Relaxed crystal structures

HfPt6Sn (R-3m), relaxed in r2SCAN:
{"group": "R-3m", "cell": {"a": 5.677, "c": 27.871}, "sites": [["Hf", "6c", 0, 0, 0.1259], ["Sn", "6c", 0, 0, 0.3749], ["Pt", "18h", 0.5015, 0.4985, 0.1259], ["Pt", "18h", 0.5018, 0.4982, 0.3761]]}

HfPd2Pt6 (P-31m), relaxed in r2SCAN:
{"group": "P-31m", "cell": {"a": 4.835, "c": 6.913}, "sites": [["Hf", "1a", 0, 0, 0], ["Pd", "2c", "1/3", "2/3", 0], ["Pt", "6k", 0.3313, 0, 0.3281]]}

HfRh2Pt6 (P-31m), relaxed in r2SCAN:
{"group": "P-31m", "cell": {"a": 4.838, "c": 6.834}, "sites": [["Hf", "1a", 0, 0, 0], ["Rh", "2c", "1/3", "2/3", 0], ["Pt", "6k", 0.3324, 0, 0.3269]]}

HfPt7Cu (P312), relaxed in r2SCAN:
{"group": "P312", "cell": {"a": 4.84, "c": 6.805}, "sites": [["Hf", "1a", 0, 0, 0], ["Cu", "1c", "1/3", "2/3", 0], ["Pt", "1e", "2/3", "1/3", 0], ["Pt", "6l", 0.3298, 0.9955, 0.3251]]}

HfPd2Pt6 (P63/mcm), relaxed in r2SCAN:
{"group": "P6_3/mcm", "cell": {"a": 4.83, "c": 13.862}, "sites": [["Hf", "2a", 0, 0, 0.25], ["Pd", "4c", "1/3", "2/3", 0.25], ["Pt", "12k", 0.3311, 0, 0.0857]]}

HfPt5Sb2 (I4/mmm), relaxed in r2SCAN:
{"group": "I4/mmm", "cell": {"a": 3.976, "c": 20.927}, "sites": [["Hf", "2a", 0, 0, 0], ["Pt", "2b", 0, 0, 0.5], ["Pt", "8g", 0, 0.5, 0.0959], ["Sb", "4e", 0, 0, 0.3185]]}

HfPt5Sn2 (I4/mmm), relaxed in r2SCAN:
{"group": "I4/mmm", "cell": {"a": 3.959, "c": 20.654}, "sites": [["Hf", "2a", 0, 0, 0], ["Pt", "2b", 0, 0, 0.5], ["Pt", "8g", 0, 0.5, 0.0978], ["Sn", "4e", 0, 0, 0.312]]}

Hf2Pd4Pt9 (P63/mcm), relaxed in r2SCAN:
{"group": "P6_3/mcm", "cell": {"a": 4.841, "c": 23.085}, "sites": [["Hf", "4e", 0, 0, 0.15], ["Pd", "8h", "1/3", "2/3", 0.1496], ["Pt", "6g", 0.3405, 0, 0.25], ["Pt", "12k", 0.3308, 0, 0.0516]]}

Hf2Pd7Pt6 (P63/mcm), relaxed in r2SCAN:
{"group": "P6_3/mcm", "cell": {"a": 4.852, "c": 22.903}, "sites": [["Hf", "4e", 0, 0, 0.1504], ["Pd", "8h", "1/3", "2/3", 0.1507], ["Pd", "6g", 0.3406, 0, 0.25], ["Pt", "12k", 0.3308, 0, 0.052]]}

Hf2Pd4Pt9 (I4/m), relaxed in r2SCAN:
{"group": "I4/m", "cell": {"a": 6.315, "c": 11.813}, "sites": [["Hf", "4e", 0, 0, 0.3316], ["Pt", "2a", 0, 0, 0], ["Pd", "8h", 0.2063, 0.393, 0], ["Pt", "16i", 0.1972, 0.4039, 0.3333]]}

Hf2Pd4Pt9 (Cmmm), relaxed in r2SCAN:
{"group": "Cmmm", "cell": {"a": 3.959, "b": 60.114, "c": 3.944}, "sites": [["Pt", "2b", 0.5, 0, 0], ["Pt", "2d", 0, 0, 0.5], ["Hf", "4i", 0, 0.0345, 0], ["Pd", "4j", 0, 0.4668, 0.5], ["Pt", "4i", 0, 0.4335, 0], ["Pt", "4j", 0, 0.0665, 0.5], ["Pd", "4i", 0, 0.1001, 0], ["Pd", "4j", 0, 0.3997, 0.5], ["Pt", "4i", 0, 0.3662, 0], ["Pt", "4j", 0, 0.1338, 0.5], ["Hf", "4i", 0, 0.1663, 0], ["Pd", "4j", 0, 0.333, 0.5], ["Pt", "4i", 0, 0.2999, 0], ["Pt", "4j", 0, 0.1996, 0.5], ["Pt", "4i", 0, 0.2342, 0], ["Pt", "4j", 0, 0.2671, 0.5]]}

Hf2Pd4Pt9 (Cmmm), relaxed in r2SCAN:
{"group": "Cmmm", "cell": {"a": 3.976, "b": 59.445, "c": 3.976}, "sites": [["Pt", "2b", 0.5, 0, 0], ["Pt", "2d", 0, 0, 0.5], ["Hf", "4i", 0, 0.0347, 0], ["Pt", "4j", 0, 0.4666, 0.5], ["Pt", "4i", 0, 0.4331, 0], ["Pt", "4j", 0, 0.0669, 0.5], ["Pd", "4i", 0, 0.1006, 0], ["Pd", "4j", 0, 0.3992, 0.5], ["Pt", "4i", 0, 0.3657, 0], ["Pt", "4j", 0, 0.1343, 0.5], ["Hf", "4i", 0, 0.1672, 0], ["Pt", "4j", 0, 0.3325, 0.5], ["Pt", "4i", 0, 0.2994, 0], ["Pt", "4j", 0, 0.2003, 0.5], ["Pd", "4i", 0, 0.2343, 0], ["Pd", "4j", 0, 0.267, 0.5]]}

HfPd2Pt6 (Immm), relaxed in r2SCAN:
{"group": "Immm", "cell": {"a": 8.339, "b": 8.45, "c": 3.979}, "sites": [["Hf", "2a", 0, 0, 0], ["Pd", "4e", 0.3334, 0, 0], ["Pt", "4g", 0, 0.3305, 0], ["Pt", "8n", 0.3344, 0.3358, 0]]}

HfPt6Ag (R-3m), relaxed in r2SCAN:
{"group": "R-3m", "cell": {"a": 5.643, "c": 27.629}, "sites": [["Hf", "6c", 0, 0, 0.1244], ["Ag", "6c", 0, 0, 0.3745], ["Pt", "18h", 0.5009, 0.4991, 0.126], ["Pt", "18h", 0.5009, 0.4991, 0.3759]]}

HfPt6Ag (P4/mmm), relaxed in r2SCAN:
{"group": "P4/mmm", "cell": {"a": 3.987, "c": 7.983}, "sites": [["Hf", "1a", 0, 0, 0], ["Pt", "1c", 0.5, 0.5, 0], ["Pt", "1d", 0.5, 0.5, 0.5], ["Pt", "4i", 0, 0.5, 0.2465], ["Ag", "1b", 0, 0, 0.5]]}

HfPt6Ag (R3m), relaxed in r2SCAN:
{"group": "R3m", "cell": {"a": 5.622, "c": 55.805}, "sites": [["Hf", "3a", 0, 0, 0], ["Pt", "9b", 0.4999, 0.5001, 0.0011], ["Hf", "3a", 0, 0, 0.1262], ["Pt", "9b", 0.4997, 0.5003, 0.1246], ["Pt", "3a", 0, 0, 0.2509], ["Pt", "9b", 0.4999, 0.5001, 0.2516], ["Hf", "3a", 0, 0, 0.3749], ["Pt", "9b", 0.4999, 0.5001, 0.3756], ["Pt", "3a", 0, 0, 0.5012], ["Pt", "9b", 0.5002, 0.4998, 0.4996], ["Pt", "3a", 0, 0, 0.6253], ["Pt", "9b", 0.5005, 0.4995, 0.6268], ["Hf", "3a", 0, 0, 0.7513], ["Pt", "9b", 0.4999, 0.5001, 0.7502], ["Ag", "3a", 0, 0, 0.8765], ["Ag", "9b", 0.4994, 0.5006, 0.8758]]}

HfPt6Ag (P4/mmm), relaxed in r2SCAN:
{"group": "P4/mmm", "cell": {"a": 5.663, "c": 3.957}, "sites": [["Hf", "1a", 0, 0, 0], ["Ag", "1c", 0.5, 0.5, 0], ["Pt", "2f", 0, 0.5, 0], ["Pt", "4k", 0.2474, 0.2474, 0.5]]}

HfPt6Sn (P4/mmm), relaxed in r2SCAN:
{"group": "P4/mmm", "cell": {"a": 4.011, "c": 8.061}, "sites": [["Hf", "1a", 0, 0, 0], ["Pt", "1c", 0.5, 0.5, 0], ["Pt", "1d", 0.5, 0.5, 0.5], ["Pt", "4i", 0, 0.5, 0.2445], ["Sn", "1b", 0, 0, 0.5]]}

HfPt6Sn (P4/mmm), relaxed in r2SCAN:
{"group": "P4/mmm", "cell": {"a": 5.682, "c": 4.016}, "sites": [["Hf", "1a", 0, 0, 0], ["Sn", "1c", 0.5, 0.5, 0], ["Pt", "2f", 0, 0.5, 0], ["Pt", "4k", 0.2451, 0.2451, 0.5]]}
